Relaxed point defects in Zr4InN2 (Cmcm)

Each is one defect in a periodic cell, named by the atoms that it adds and removes. Nearby atoms may have rearranged, and its site needn't be the most stable one. Unless it was free, the lattice is the bulk crystal's, which may come from another functional.

One interstitial N atom (In10N21Zr40), relaxed in r2SCAN with the lattice free:
71
Lattice="8.5805 -5.7108 0 17.1611 0 0 0 0 11.9246" pbc="T T T"
N 5.16 -1.513 0.714
N 8.586 -1.492 0.667
N 12.012 -1.492 0.667
N 15.438 -1.513 0.714
N 18.88 -1.508 0.719
Zr 10.299 -2.903 1.086
Zr 6.89 -2.935 1.16
Zr 13.708 -2.935 1.16
Zr 17.157 -2.916 1.177
Zr 20.602 -2.916 1.177
In 8.554 -4.487 2.974
In 12.044 -4.487 2.974
In 15.426 -4.42 2.974
In 18.88 -4.43 2.974
In 22.333 -4.42 2.974
N 10.299 -2.117 2.974
Zr 5.177 -1.055 2.974
Zr 15.421 -1.055 2.974
Zr 1.718 -1.036 2.974
Zr 8.585 -1.03 2.974
Zr 12.014 -1.03 2.974
Zr 6.89 -2.935 4.787
Zr 13.708 -2.935 4.787
Zr 17.157 -2.916 4.77
Zr 20.602 -2.916 4.77
Zr 10.299 -2.903 4.861
N 5.16 -1.513 5.234
N 15.438 -1.513 5.234
N 18.88 -1.508 5.229
N 8.586 -1.492 5.28
N 12.012 -1.492 5.28
Zr 18.88 -5.673 6.03
Zr 3.441 -0.001 5.963
Zr 6.862 -0.009 5.964
Zr 13.736 -0.009 5.964
Zr 17.157 -0.001 5.963
N 6.862 -4.203 6.685
N 10.299 -4.23 6.74
N 13.736 -4.203 6.685
N 17.162 -4.185 6.676
N 20.597 -4.185 6.676
Zr 5.154 -2.789 7.135
Zr 15.444 -2.789 7.135
Zr 18.88 -2.766 7.139
Zr 8.577 -2.799 7.185
Zr 12.021 -2.799 7.185
Zr 10.299 -4.739 8.936
Zr 13.744 -4.681 8.936
Zr 17.157 -4.658 8.936
Zr 20.602 -4.658 8.936
Zr 24.015 -4.681 8.936
In 3.46 -1.274 8.936
In 6.86 -1.251 8.936
In 13.738 -1.251 8.936
In 17.138 -1.274 8.936
In 10.299 -1.229 8.936
Zr 5.154 -2.789 10.737
Zr 8.577 -2.799 10.687
Zr 12.021 -2.799 10.687
Zr 15.444 -2.789 10.737
Zr 18.88 -2.766 10.733
N 10.299 -4.23 11.131
N 6.862 -4.203 11.187
N 13.736 -4.203 11.187
N 17.162 -4.185 11.196
N 20.597 -4.185 11.196
Zr 18.88 -5.673 11.842
Zr 3.441 -0.001 11.909
Zr 6.862 -0.009 11.908
Zr 13.736 -0.009 11.908
Zr 17.157 -0.001 11.909
